Relaxed surfaces of LaBi3Na6 (R-3m)

Miller indices refer to the conventional cell with roughly a = 5.2 Å, c = 36.8 Å. A slab's termination, or an adsorbate's site, needn't be the most stable one. Unless it was free, the lattice is the bulk crystal's, which may come from another functional.

A (0001) slab (6 Bi, 2 La and 12 Na atoms), relaxed in r2SCAN with the first 8 atoms held:
20
Lattice="5.2024 0 0 0 9.0107 0 0 0 27.8922" pbc="T T F"
Na 0 3.004 12.213
Na 2.601 7.509 12.213
Na 2.601 1.502 13.469
Na 0 6.007 13.469
Bi 0 0 14.394
Bi 2.601 4.505 14.394
La 0 3.004 16.142
La 2.601 7.509 16.142
Na 0 0.021 8.32
Na 0 3.298 8.83
Na 2.601 7.144 8.96
Bi 2.601 1.394 9.811
Bi 0 6.086 10.2
Na 2.601 4.428 10.884
Na 0 0.037 11.217
Bi 0 5.96 17.737
Bi 2.601 1.576 18.095
Na 2.601 4.707 18.568
Na 0 8.795 18.841
Na 0 2.993 19.691

A (10-14) slab (9 Bi, 3 La and 18 Na atoms), relaxed in r2SCAN with the first 10 atoms held:
30
Lattice="5.2024 0 0 0 13.6456 0 0 0 28.3612" pbc="T T F"
Na 0 13.207 12.451
Na 0 5.956 12.661
Na 2.601 1.236 13.302
Bi 2.601 7.448 13.602
Bi 0 2.856 14.181
La 0 9.679 14.181
Bi 2.601 11.91 14.759
Na 2.601 4.476 15.059
Na 0 13.402 15.7
Na 0 6.15 15.911
Na 0 2.175 8.187
Na 2.601 4.316 8.517
Na 0 12.608 9.107
Bi 0 5.634 9.561
Bi 2.601 1.007 9.837
La 2.601 7.87 10.42
Bi 0 9.948 10.818
Na 0 2.582 11.057
Na 2.601 11.577 11.367
Na 2.601 4.255 11.731
Na 2.601 1.457 16.63
Na 2.601 7.781 16.994
Na 0 3.13 17.304
Bi 0 9.409 17.544
La 2.601 11.487 17.941
Bi 2.601 4.705 18.525
Bi 0 0.078 18.8
Na 0 6.75 19.254
Na 2.601 1.396 19.844
Na 0 3.537 20.174

A (0001) slab (3 Bi, 1 La and 6 Na atoms), relaxed in r2SCAN with the first 3 atoms held:
10
Lattice="5.2024 0 0 -2.6012 4.5054 0 0 0 26.7642" pbc="T T F"
Na 0 3.004 12.341
Bi 2.601 1.502 13.266
La 0 0 15.014
Na 0 0 7.633
Bi 0 3.004 9.046
Na 2.601 1.502 9.481
Na 0 0 10.778
Na 2.601 1.502 16.986
Bi 0 3.004 17.156
Na 0 0 18.723

A (10-17) slab (18 Bi, 6 La and 36 Na atoms), relaxed in r2SCAN with the first 22 atoms held:
60
Lattice="10.4047 0 0 -2.6012 16.144 0 0 0 25.8978" pbc="T T F"
Na 2.601 5.916 11.239
Na 7.804 5.916 11.239
Na 0 7.75 11.644
Na 5.202 7.75 11.644
Bi 2.601 9.539 12.089
Bi 7.804 9.539 12.089
Na 0 11.328 12.533
Na 5.202 11.328 12.533
Na 2.601 13.162 12.938
Na 7.804 13.162 12.938
Na 0 15.093 13.26
Na 5.202 15.093 13.26
Bi 0 0.629 13.797
Bi 5.202 0.629 13.797
La 2.601 2.934 13.798
La 7.804 2.934 13.798
Bi 0 5.239 13.8
Bi 5.202 5.239 13.8
Na 2.601 6.919 14.337
Na 7.804 6.919 14.337
Na 0 8.85 14.659
Na 5.202 8.85 14.659
Na 2.896 4.727 8.095
Na 7.507 4.735 8.09
Na -0.003 3.055 8.228
Na 2.481 8.01 8.564
Na 7.918 8.018 8.582
Bi -0.003 6.248 8.764
Bi 5.2 6.673 8.768
Na 5.187 9.874 9.657
Na 0.009 10.116 9.789
Na 7.762 12.272 9.847
Na 2.636 12.277 9.85
Bi 2.551 2.229 10.336
Bi 7.853 2.238 10.333
Bi 0.003 13.864 10.394
Bi 5.193 13.913 10.409
La -0.005 0.058 10.639
La 5.21 0.126 10.588
Na 5.202 3.998 10.704
Na 0.001 3.964 11.052
Na 7.81 10.645 15.032
Na 2.594 10.712 15.375
Bi -0.084 12.568 15.727
Bi 5.284 12.559 15.71
Na 7.802 14.31 15.859
Na 2.692 0.071 16.202
Na 7.71 0.068 16.183
Na 2.602 13.835 16.429
Na -0.006 2.054 16.717
Na 5.207 2.127 16.665
La 0.015 5.698 16.989
La 5.19 5.719 16.987
Bi 2.594 3.521 17.095
Bi 7.811 3.557 17.09
Bi 2.599 7.934 17.178
Bi 7.799 8.178 17.208
Na 0.201 9.779 17.846
Na 4.994 9.784 17.843
Na 7.803 11.644 17.771

A (1 0 -1 10) slab (12 Bi, 4 La and 24 Na atoms), relaxed in r2SCAN with the first 20 atoms held:
40
Lattice="5.2024 0 0 0 19.3818 0 0 0 24.9949" pbc="T T F"
Bi 2.601 0.705 10.668
Na 0 2.454 10.9
Na 2.601 4.411 10.876
Na 0 6.288 10.952
Bi 2.601 8.127 11.073
La 0 17.818 11.073
Na 0 9.966 11.195
Na 0 13.8 11.246
Na 2.601 11.843 11.27
Bi 2.601 15.549 11.479
Bi 0 4.196 13.516
Na 2.601 5.944 13.748
Na 0 7.902 13.725
Na 2.601 9.779 13.8
La 2.601 1.927 13.921
Bi 0 11.618 13.921
Na 2.601 13.457 14.043
Na 0 15.334 14.118
Na 2.601 17.291 14.095
Bi 0 19.04 14.327
Na 2.601 2.968 7.833
Bi 0 16.588 7.959
Na 2.601 6.186 8.114
Na 2.601 18.142 8.077
Na 0 0.854 8.293
Na 2.601 10.515 8.295
Bi 0 4.511 8.36
La 2.601 14.532 8.429
Bi 0 12.127 8.648
Na 0 8.287 8.679
Bi 2.601 7.618 16.347
Na 2.601 11.457 16.315
La 0 5.213 16.566
Bi 2.601 15.234 16.635
Na 0 9.23 16.7
Na 2.601 18.89 16.702
Na 0 1.602 16.918
Na 0 13.559 16.881
Bi 2.601 3.157 17.036
Na 0 16.776 17.162
